Relaxed structures from a DFT study of SiH3Cl adsorbed on Si-terminated tetragonal MoSi2(112) precovered with 12.1 O per nm²

They can include metastable forms and reference structures, such as a clean host or a free molecule. Learned potentials proposed many of the starting structures, and made any amorphous part.

A slab (ClH3Mo24O15Si61), relaxed in rev-vdW-DF2 with the first 48 atoms held:
104
Lattice="12.8556 0 0 -3.222 9.6417 0 0 0 27.5" pbc="T T F"
Si 3.178 3.18 6
Si 9.606 3.18 6
Si -0.039 6.394 6
Si 6.389 6.394 6
Si 3.172 9.608 6
Si 9.6 9.608 6
Si 5.609 2.397 6.673
Si 12.036 2.397 6.673
Si 2.392 5.611 6.673
Si 8.82 5.611 6.673
Si -0.825 8.825 6.673
Si 5.603 8.825 6.673
Mo 1.581 1.583 7.321
Mo 8.009 1.583 7.321
Mo 4.793 4.797 7.321
Mo 11.22 4.797 7.321
Mo 1.576 8.011 7.321
Mo 8.004 8.011 7.321
Si 3.982 0.769 7.968
Si 10.41 0.769 7.968
Si 0.765 3.983 7.968
Si 7.193 3.983 7.968
Si 3.977 7.197 7.968
Si 10.404 7.197 7.968
Si 3.196 3.199 8.641
Si 9.624 3.199 8.641
Si -0.02 6.413 8.641
Si 6.407 6.413 8.641
Si 3.191 9.627 8.641
Si 9.619 9.627 8.641
Mo 5.597 2.385 9.289
Mo 12.024 2.385 9.289
Mo 2.38 5.599 9.289
Mo 8.808 5.599 9.289
Mo -0.836 8.813 9.289
Mo 5.591 8.813 9.289
Si 1.57 1.571 9.937
Si 7.997 1.571 9.937
Si 4.781 4.785 9.937
Si 11.209 4.785 9.937
Si 1.564 7.999 9.937
Si 7.992 7.999 9.937
Si 4 0.787 10.609
Si 10.428 0.787 10.609
Si 0.784 4.001 10.609
Si 7.212 4.001 10.609
Si 3.995 7.215 10.609
Si 10.423 7.215 10.609
Mo 3.197 3.197 11.186
Mo 9.611 3.18 11.218
Mo -0.021 6.422 11.196
Mo 6.391 6.413 11.188
Mo 9.611 9.622 11.217
Mo 3.192 9.621 11.258
Si 5.587 8.8 11.938
Si 5.568 2.439 11.997
Si 12.019 2.376 12.021
Si 2.422 5.564 11.978
Si 8.776 5.612 11.991
Si -0.817 8.807 12.141
Si 1.693 1.675 12.524
Si -1.536 4.861 12.493
Si 4.869 4.909 12.529
Si 8.099 8.041 12.53
Si 8.095 1.623 12.576
Si 1.628 8.096 12.55
Mo 0.827 3.988 13.108
Mo 7.201 4.017 13.112
Mo 10.406 7.17 13.115
Mo 10.431 0.718 13.208
Mo 4.052 0.816 13.212
Mo 3.945 7.251 13.212
Si 6.266 0.629 14.283
Si 5.758 8.717 14.432
Si 2.212 5.816 14.535
Si -2.772 9.06 14.54
Si 10.098 2.702 14.597
O 12.308 0.775 14.651
O 9.103 4.027 14.732
O 0.505 5.536 14.684
O 4.056 8.982 14.767
Si -0.012 2.438 14.936
O 3.961 2.654 14.865
O 5.664 7.063 14.883
Si 5.616 3.209 14.969
Si 2.417 3.369 15.039
Si 6.61 5.622 15.015
Si 9.489 5.739 15.014
Si -0.868 6.526 14.975
Si -0.078 9.238 15.203
O 6.371 1.788 15.504
O 11.395 2.974 15.596
O -1.654 9.534 15.655
O 2.784 4.832 15.771
O 8.033 6.121 15.751
O 0.091 7.685 15.755
O 1.302 2.531 15.989
O 5.77 4.524 16.003
O 10.857 5.801 16.009
H 2.708 7.897 16.895
Cl 4.012 0.403 17.444
Si 1.866 8.3 18.047
H 0.877 7.287 18.472
H 2.681 8.809 19.178

A slab (ClH3Mo24O15Si61), relaxed in rev-vdW-DF2 with the first 48 atoms held:
104
Lattice="12.8556 0 0 -3.222 9.6417 0 0 0 27.5" pbc="T T F"
Si 3.178 3.18 6
Si 9.606 3.18 6
Si -0.039 6.394 6
Si 6.389 6.394 6
Si 3.172 9.608 6
Si 9.6 9.608 6
Si 5.609 2.397 6.673
Si 12.036 2.397 6.673
Si 2.392 5.611 6.673
Si 8.82 5.611 6.673
Si -0.825 8.825 6.673
Si 5.603 8.825 6.673
Mo 1.581 1.583 7.321
Mo 8.009 1.583 7.321
Mo 4.793 4.797 7.321
Mo 11.22 4.797 7.321
Mo 1.576 8.011 7.321
Mo 8.004 8.011 7.321
Si 3.982 0.769 7.968
Si 10.41 0.769 7.968
Si 0.765 3.983 7.968
Si 7.193 3.983 7.968
Si 3.977 7.197 7.968
Si 10.404 7.197 7.968
Si 3.196 3.199 8.641
Si 9.624 3.199 8.641
Si -0.02 6.413 8.641
Si 6.407 6.413 8.641
Si 3.191 9.627 8.641
Si 9.619 9.627 8.641
Mo 5.597 2.385 9.289
Mo 12.024 2.385 9.289
Mo 2.38 5.599 9.289
Mo 8.808 5.599 9.289
Mo -0.836 8.813 9.289
Mo 5.591 8.813 9.289
Si 1.57 1.571 9.937
Si 7.997 1.571 9.937
Si 4.781 4.785 9.937
Si 11.209 4.785 9.937
Si 1.564 7.999 9.937
Si 7.992 7.999 9.937
Si 4 0.787 10.609
Si 10.428 0.787 10.609
Si 0.784 4.001 10.609
Si 7.212 4.001 10.609
Si 3.995 7.215 10.609
Si 10.423 7.215 10.609
Mo 3.197 3.196 11.185
Mo 9.611 3.18 11.218
Mo -0.021 6.422 11.195
Mo 6.391 6.414 11.188
Mo 9.611 9.623 11.217
Mo 3.191 9.621 11.256
Si 5.585 8.801 11.94
Si 5.571 2.437 11.997
Si 12.017 2.377 12.022
Si 2.423 5.564 11.982
Si 8.776 5.612 11.993
Si -0.816 8.807 12.14
Si 1.692 1.676 12.524
Si -1.538 4.862 12.493
Si 4.87 4.909 12.528
Si 8.099 8.042 12.53
Si 1.629 8.096 12.547
Si 8.093 1.625 12.579
Mo 0.824 3.99 13.107
Mo 7.201 4.017 13.111
Mo 10.407 7.17 13.115
Mo 10.43 0.719 13.21
Mo 4.051 0.818 13.211
Mo 3.944 7.25 13.212
Si 6.25 0.617 14.306
Si 5.754 8.717 14.437
Si 2.211 5.825 14.549
Si -2.771 9.06 14.532
Si 10.1 2.704 14.599
O 12.311 0.775 14.653
O 9.108 4.031 14.736
O 0.506 5.539 14.684
O 3.962 2.661 14.84
O 4.052 8.979 14.772
Si -0.012 2.441 14.93
O 5.666 7.062 14.879
Si 5.62 3.208 14.966
Si 2.418 3.368 15.027
Si 6.612 5.622 15.015
Si 9.493 5.743 15.014
Si -0.861 6.537 14.98
Si -0.067 9.24 15.202
O 6.345 1.778 15.522
O 11.397 2.972 15.6
O -1.656 9.52 15.663
O 2.786 4.825 15.767
O 8.035 6.123 15.751
O 0.102 7.692 15.755
O 1.305 2.526 15.982
O 5.772 4.522 16.001
O 10.858 5.815 16.015
Cl 3.923 0.564 17.396
H 1.179 1 18.35
H -1.306 8.262 18.28
Si 2.254 0.021 18.617
H 2.814 0.151 19.985

A slab (ClH3Mo24O15Si61), relaxed in rev-vdW-DF2 with the first 48 atoms held:
104
Lattice="12.8556 0 0 -3.222 9.6417 0 0 0 27.5" pbc="T T F"
Si 3.178 3.18 6
Si 9.606 3.18 6
Si -0.039 6.394 6
Si 6.389 6.394 6
Si 3.172 9.608 6
Si 9.6 9.608 6
Si 5.609 2.397 6.673
Si 12.036 2.397 6.673
Si 2.392 5.611 6.673
Si 8.82 5.611 6.673
Si -0.825 8.825 6.673
Si 5.603 8.825 6.673
Mo 1.581 1.583 7.321
Mo 8.009 1.583 7.321
Mo 4.793 4.797 7.321
Mo 11.22 4.797 7.321
Mo 1.576 8.011 7.321
Mo 8.004 8.011 7.321
Si 3.982 0.769 7.968
Si 10.41 0.769 7.968
Si 0.765 3.983 7.968
Si 7.193 3.983 7.968
Si 3.977 7.197 7.968
Si 10.404 7.197 7.968
Si 3.196 3.199 8.641
Si 9.624 3.199 8.641
Si -0.02 6.413 8.641
Si 6.407 6.413 8.641
Si 3.191 9.627 8.641
Si 9.619 9.627 8.641
Mo 5.597 2.385 9.289
Mo 12.024 2.385 9.289
Mo 2.38 5.599 9.289
Mo 8.808 5.599 9.289
Mo -0.836 8.813 9.289
Mo 5.591 8.813 9.289
Si 1.57 1.571 9.937
Si 7.997 1.571 9.937
Si 4.781 4.785 9.937
Si 11.209 4.785 9.937
Si 1.564 7.999 9.937
Si 7.992 7.999 9.937
Si 4 0.787 10.609
Si 10.428 0.787 10.609
Si 0.784 4.001 10.609
Si 7.212 4.001 10.609
Si 3.995 7.215 10.609
Si 10.423 7.215 10.609
Mo 3.199 3.194 11.188
Mo 9.614 3.188 11.214
Mo -0.023 6.423 11.194
Mo 6.392 6.414 11.189
Mo 3.188 9.621 11.244
Mo 9.615 9.621 11.217
Si 5.586 2.425 12.004
Si 12.014 2.377 12.019
Si 2.421 5.561 11.984
Si 8.778 5.617 12.001
Si 5.572 8.803 11.951
Si -0.827 8.806 12.12
Si 1.689 1.676 12.523
Si -1.537 4.868 12.494
Si 4.867 4.908 12.527
Si 8.097 8.046 12.529
Si 1.633 8.084 12.529
Si 8.087 1.64 12.552
Mo 0.824 3.986 13.106
Mo 7.194 4.019 13.111
Mo 10.409 7.185 13.139
Mo 10.412 0.722 13.204
Mo 4.046 0.801 13.208
Mo 3.942 7.245 13.213
Si 6.144 0.542 14.438
Si 5.749 8.723 14.464
O 12.269 0.803 14.633
Si 10.076 2.698 14.592
Si 2.21 5.807 14.555
Si -2.902 9.023 14.637
O 9.081 4.022 14.729
O 0.5 5.519 14.701
O 4.039 8.969 14.793
Si -0.029 2.453 14.923
O 3.953 2.638 14.851
O 5.657 7.057 14.866
Si -0.256 9.095 14.942
Si 5.61 3.193 14.972
Si 2.411 3.347 15.038
Si 6.592 5.612 15.01
Si 9.472 5.725 15.011
Si -0.874 6.494 15.006
O 6.327 1.762 15.558
O 11.374 2.984 15.586
O 0.071 7.69 15.748
O -1.698 9.526 15.662
O 2.787 4.806 15.769
O 8.016 6.103 15.76
O 1.278 2.524 15.981
O 5.757 4.514 15.998
O 10.829 5.788 16.027
H 8.79 8.469 16.222
Cl 6.309 9.099 17.536
Si 8.377 8.919 17.605
H 12.182 0.61 17.89
H 8.745 7.864 18.578

A slab (ClH3Mo24O15Si61), relaxed in rev-vdW-DF2 with the first 48 atoms held:
104
Lattice="12.8556 0 0 -3.222 9.6417 0 0 0 27.5" pbc="T T F"
Si 3.178 3.18 6
Si 9.606 3.18 6
Si -0.039 6.394 6
Si 6.389 6.394 6
Si 3.172 9.608 6
Si 9.6 9.608 6
Si 5.609 2.397 6.673
Si 12.036 2.397 6.673
Si 2.392 5.611 6.673
Si 8.82 5.611 6.673
Si -0.825 8.825 6.673
Si 5.603 8.825 6.673
Mo 1.581 1.583 7.321
Mo 8.009 1.583 7.321
Mo 4.793 4.797 7.321
Mo 11.22 4.797 7.321
Mo 1.576 8.011 7.321
Mo 8.004 8.011 7.321
Si 3.982 0.769 7.968
Si 10.41 0.769 7.968
Si 0.765 3.983 7.968
Si 7.193 3.983 7.968
Si 3.977 7.197 7.968
Si 10.404 7.197 7.968
Si 3.196 3.199 8.641
Si 9.624 3.199 8.641
Si -0.02 6.413 8.641
Si 6.407 6.413 8.641
Si 3.191 9.627 8.641
Si 9.619 9.627 8.641
Mo 5.597 2.385 9.289
Mo 12.024 2.385 9.289
Mo 2.38 5.599 9.289
Mo 8.808 5.599 9.289
Mo -0.836 8.813 9.289
Mo 5.591 8.813 9.289
Si 1.57 1.571 9.937
Si 7.997 1.571 9.937
Si 4.781 4.785 9.937
Si 11.209 4.785 9.937
Si 1.564 7.999 9.937
Si 7.992 7.999 9.937
Si 4 0.787 10.609
Si 10.428 0.787 10.609
Si 0.784 4.001 10.609
Si 7.212 4.001 10.609
Si 3.995 7.215 10.609
Si 10.423 7.215 10.609
Mo 3.198 3.194 11.187
Mo 9.611 3.186 11.213
Mo -0.023 6.423 11.195
Mo 6.392 6.414 11.188
Mo 3.189 9.622 11.249
Mo 9.616 9.622 11.223
Si 5.582 2.435 11.993
Si 12.011 2.378 12.028
Si 2.421 5.56 11.987
Si 8.778 5.616 11.996
Si 5.576 8.802 11.952
Si -0.818 8.805 12.117
Si 1.688 1.676 12.524
Si -1.537 4.866 12.494
Si 4.867 4.909 12.529
Si 8.093 8.045 12.529
Si 1.636 8.085 12.533
Si 8.087 1.633 12.566
Mo 0.821 3.984 13.11
Mo 7.196 4.019 13.111
Mo 10.41 7.182 13.13
Mo 10.414 0.723 13.201
Mo 4.053 0.808 13.2
Mo 3.945 7.246 13.212
Si 6.196 0.578 14.369
Si 5.76 8.727 14.482
Si 10.061 2.688 14.62
Si 2.212 5.812 14.557
Si -2.847 9.065 14.551
O 12.25 0.783 14.67
O 9.088 4.037 14.713
O 0.503 5.524 14.699
O 4.049 8.977 14.786
Si -0.038 2.446 14.938
O 3.951 2.643 14.854
O 5.66 7.057 14.86
Si 5.606 3.197 14.969
Si 2.407 3.351 15.043
Si 6.602 5.616 15.009
Si 9.479 5.742 15.012
Si -0.872 6.5 15.004
Si -0.209 9.111 14.959
O 6.331 1.767 15.545
O 11.37 2.98 15.602
O -1.678 9.546 15.616
O 8.023 6.122 15.75
O 2.787 4.811 15.771
O 0.077 7.693 15.752
O 1.273 2.533 15.988
O 5.771 4.514 16
O 10.839 5.782 16.021
H 8.879 2.079 16.546
Cl 6.433 9.064 17.336
Si 9.074 1.366 17.847
H 7.797 1.275 18.594
H 10.179 1.97 18.627

A slab (ClH3Mo24O15Si61), relaxed in rev-vdW-DF2 with the first 48 atoms held:
104
Lattice="12.8556 0 0 -3.222 9.6417 0 0 0 27.5" pbc="T T F"
Si 3.178 3.18 6
Si 9.606 3.18 6
Si -0.039 6.394 6
Si 6.389 6.394 6
Si 3.172 9.608 6
Si 9.6 9.608 6
Si 5.609 2.397 6.673
Si 12.036 2.397 6.673
Si 2.392 5.611 6.673
Si 8.82 5.611 6.673
Si -0.825 8.825 6.673
Si 5.603 8.825 6.673
Mo 1.581 1.583 7.321
Mo 8.009 1.583 7.321
Mo 4.793 4.797 7.321
Mo 11.22 4.797 7.321
Mo 1.576 8.011 7.321
Mo 8.004 8.011 7.321
Si 3.982 0.769 7.968
Si 10.41 0.769 7.968
Si 0.765 3.983 7.968
Si 7.193 3.983 7.968
Si 3.977 7.197 7.968
Si 10.404 7.197 7.968
Si 3.196 3.199 8.641
Si 9.624 3.199 8.641
Si -0.02 6.413 8.641
Si 6.407 6.413 8.641
Si 3.191 9.627 8.641
Si 9.619 9.627 8.641
Mo 5.597 2.385 9.289
Mo 12.024 2.385 9.289
Mo 2.38 5.599 9.289
Mo 8.808 5.599 9.289
Mo -0.836 8.813 9.289
Mo 5.591 8.813 9.289
Si 1.57 1.571 9.937
Si 7.997 1.571 9.937
Si 4.781 4.785 9.937
Si 11.209 4.785 9.937
Si 1.564 7.999 9.937
Si 7.992 7.999 9.937
Si 4 0.787 10.609
Si 10.428 0.787 10.609
Si 0.784 4.001 10.609
Si 7.212 4.001 10.609
Si 3.995 7.215 10.609
Si 10.423 7.215 10.609
Mo 3.197 3.196 11.186
Mo 9.611 3.181 11.217
Mo -0.021 6.421 11.195
Mo 6.39 6.414 11.188
Mo 9.611 9.623 11.218
Mo 3.191 9.621 11.258
Si 5.585 8.801 11.94
Si 5.571 2.436 11.997
Si 12.016 2.379 12.021
Si 2.422 5.564 11.982
Si 8.776 5.613 11.991
Si -0.815 8.806 12.142
Si 1.691 1.676 12.524
Si -1.538 4.862 12.494
Si 4.869 4.909 12.528
Si 8.098 8.042 12.529
Si 1.629 8.095 12.548
Si 8.093 1.626 12.575
Mo 0.822 3.991 13.109
Mo 7.202 4.018 13.11
Mo 10.406 7.169 13.114
Mo 10.428 0.72 13.209
Mo 4.05 0.817 13.216
Mo 3.944 7.25 13.213
Si 6.248 0.612 14.306
Si 5.755 8.717 14.436
Si -2.781 9.061 14.523
O 12.302 0.777 14.648
Si 10.1 2.702 14.604
Si 2.212 5.827 14.552
O 9.108 4.029 14.736
O 0.507 5.548 14.687
O 3.964 2.662 14.832
O 4.053 8.977 14.772
Si -0.013 2.44 14.929
O 5.666 7.062 14.879
Si 5.621 3.209 14.961
Si 2.419 3.367 15.018
Si 6.611 5.621 15.014
Si 9.493 5.741 15.015
Si -0.863 6.541 14.988
Si -0.085 9.24 15.206
O 6.357 1.782 15.511
O 11.398 2.97 15.605
O -1.669 9.527 15.647
O 8.034 6.122 15.75
O 2.785 4.821 15.767
O 0.094 7.7 15.769
O 1.31 2.519 15.981
O 5.771 4.52 15.999
O 10.856 5.809 16.014
Cl 3.951 0.634 17.428
H 1.12 0.349 18.194
Si 2.301 1.075 18.704
H 2.166 2.547 18.712
H 2.752 0.554 20.02

A slab (ClH3Mo24O15Si61), relaxed in rev-vdW-DF2 with the first 48 atoms held:
104
Lattice="12.8556 0 0 -3.222 9.6417 0 0 0 27.5" pbc="T T F"
Si 3.178 3.18 6
Si 9.606 3.18 6
Si -0.039 6.394 6
Si 6.389 6.394 6
Si 3.172 9.608 6
Si 9.6 9.608 6
Si 5.609 2.397 6.673
Si 12.036 2.397 6.673
Si 2.392 5.611 6.673
Si 8.82 5.611 6.673
Si -0.825 8.825 6.673
Si 5.603 8.825 6.673
Mo 1.581 1.583 7.321
Mo 8.009 1.583 7.321
Mo 4.793 4.797 7.321
Mo 11.22 4.797 7.321
Mo 1.576 8.011 7.321
Mo 8.004 8.011 7.321
Si 3.982 0.769 7.968
Si 10.41 0.769 7.968
Si 0.765 3.983 7.968
Si 7.193 3.983 7.968
Si 3.977 7.197 7.968
Si 10.404 7.197 7.968
Si 3.196 3.199 8.641
Si 9.624 3.199 8.641
Si -0.02 6.413 8.641
Si 6.407 6.413 8.641
Si 3.191 9.627 8.641
Si 9.619 9.627 8.641
Mo 5.597 2.385 9.289
Mo 12.024 2.385 9.289
Mo 2.38 5.599 9.289
Mo 8.808 5.599 9.289
Mo -0.836 8.813 9.289
Mo 5.591 8.813 9.289
Si 1.57 1.571 9.937
Si 7.997 1.571 9.937
Si 4.781 4.785 9.937
Si 11.209 4.785 9.937
Si 1.564 7.999 9.937
Si 7.992 7.999 9.937
Si 4 0.787 10.609
Si 10.428 0.787 10.609
Si 0.784 4.001 10.609
Si 7.212 4.001 10.609
Si 3.995 7.215 10.609
Si 10.423 7.215 10.609
Mo 3.199 3.193 11.188
Mo 9.614 3.188 11.213
Mo -0.022 6.422 11.194
Mo 6.39 6.415 11.191
Mo 3.188 9.621 11.242
Mo 9.615 9.622 11.224
Si 5.571 8.806 11.945
Si 5.59 2.428 12
Si 12.011 2.376 12.025
Si 2.42 5.557 11.986
Si 8.779 5.615 11.998
Si -0.818 8.802 12.117
Si 1.688 1.675 12.524
Si -1.538 4.867 12.496
Si 4.866 4.908 12.529
Si 8.093 8.046 12.528
Si 1.635 8.084 12.527
Si 8.087 1.643 12.552
Mo 0.82 3.982 13.107
Mo 7.193 4.023 13.113
Mo 10.409 7.182 13.131
Mo 10.408 0.726 13.212
Mo 4.052 0.804 13.203
Mo 3.94 7.246 13.213
Si 6.14 0.545 14.441
Si 5.738 8.715 14.438
Si 10.07 2.71 14.599
Si 2.214 5.814 14.556
Si -2.864 9.064 14.551
O 12.241 0.789 14.667
O 9.075 4.035 14.728
O 0.509 5.526 14.702
O 3.956 2.629 14.843
O 4.031 8.968 14.787
Si -0.04 2.448 14.943
O 5.645 7.061 14.886
Si -0.236 9.11 14.943
Si 5.609 3.196 14.974
Si 2.41 3.335 15.027
Si 6.593 5.62 15.019
Si 9.473 5.742 15.021
Si -0.873 6.495 15.011
O 6.328 1.765 15.559
O 11.367 2.997 15.589
O -1.695 9.55 15.613
O 2.808 4.793 15.744
O 8.015 6.13 15.748
O 0.063 7.702 15.741
O 1.278 2.529 15.982
O 5.758 4.516 16.001
O 10.833 5.783 16.022
H 2.653 7.334 16.702
Si 2.612 6.849 18.117
Cl 0.918 5.702 18.387
H 3.821 6.039 18.412
H 2.52 8.029 19.019

A slab (Mo24O15Si60), relaxed in rev-vdW-DF2 with the first 48 atoms held:
99
Lattice="12.8556 0 0 -3.222 9.6417 0 0 0 27.5" pbc="T T F"
Si 3.178 3.18 6
Si 9.606 3.18 6
Si -0.039 6.394 6
Si 6.389 6.394 6
Si 3.172 9.608 6
Si 9.6 9.608 6
Si 5.609 2.397 6.673
Si 12.036 2.397 6.673
Si 2.392 5.611 6.673
Si 8.82 5.611 6.673
Si -0.825 8.825 6.673
Si 5.603 8.825 6.673
Mo 1.581 1.583 7.321
Mo 8.009 1.583 7.321
Mo 4.793 4.797 7.321
Mo 11.22 4.797 7.321
Mo 1.576 8.011 7.321
Mo 8.004 8.011 7.321
Si 3.982 0.769 7.968
Si 10.41 0.769 7.968
Si 0.765 3.983 7.968
Si 7.193 3.983 7.968
Si 3.977 7.197 7.968
Si 10.404 7.197 7.968
Si 3.196 3.199 8.641
Si 9.624 3.199 8.641
Si -0.02 6.413 8.641
Si 6.407 6.413 8.641
Si 3.191 9.627 8.641
Si 9.619 9.627 8.641
Mo 5.597 2.385 9.289
Mo 12.024 2.385 9.289
Mo 2.38 5.599 9.289
Mo 8.808 5.599 9.289
Mo -0.836 8.813 9.289
Mo 5.591 8.813 9.289
Si 1.57 1.571 9.937
Si 7.997 1.571 9.937
Si 4.781 4.785 9.937
Si 11.209 4.785 9.937
Si 1.564 7.999 9.937
Si 7.992 7.999 9.937
Si 4 0.787 10.609
Si 10.428 0.787 10.609
Si 0.784 4.001 10.609
Si 7.212 4.001 10.609
Si 3.995 7.215 10.609
Si 10.423 7.215 10.609
Mo 3.199 3.193 11.187
Mo 9.613 3.187 11.214
Mo -0.023 6.422 11.194
Mo 6.39 6.414 11.19
Mo 3.189 9.621 11.245
Mo 9.615 9.622 11.223
Si 5.573 8.805 11.945
Si 5.587 2.431 12
Si 12.012 2.375 12.025
Si 2.42 5.558 11.985
Si 8.779 5.616 11.996
Si -0.819 8.803 12.119
Si 1.688 1.675 12.524
Si -1.537 4.865 12.495
Si 4.867 4.908 12.53
Si 8.094 8.045 12.528
Si 1.635 8.085 12.528
Si 8.087 1.639 12.555
Mo 0.822 3.982 13.108
Mo 7.195 4.023 13.112
Mo 10.409 7.181 13.13
Mo 10.41 0.724 13.212
Mo 4.052 0.806 13.204
Mo 3.939 7.246 13.214
Si 6.158 0.559 14.42
Si 5.739 8.717 14.441
Si 10.073 2.709 14.596
Si 2.208 5.809 14.554
Si -2.849 9.063 14.553
O 12.253 0.786 14.669
O 9.078 4.035 14.728
O 0.501 5.521 14.697
O 4.033 8.972 14.786
Si -0.036 2.445 14.941
O 3.952 2.642 14.852
O 5.651 7.063 14.88
Si 5.606 3.202 14.974
Si 2.409 3.35 15.043
Si 6.596 5.623 15.019
Si 9.476 5.741 15.02
Si -0.872 6.5 15.004
Si -0.213 9.11 14.96
O 6.333 1.774 15.547
O 11.371 2.995 15.585
O -1.679 9.543 15.619
O 8.019 6.131 15.746
O 0.081 7.692 15.745
O 2.789 4.812 15.766
O 1.277 2.531 15.987
O 5.761 4.52 16
O 10.838 5.787 16.02
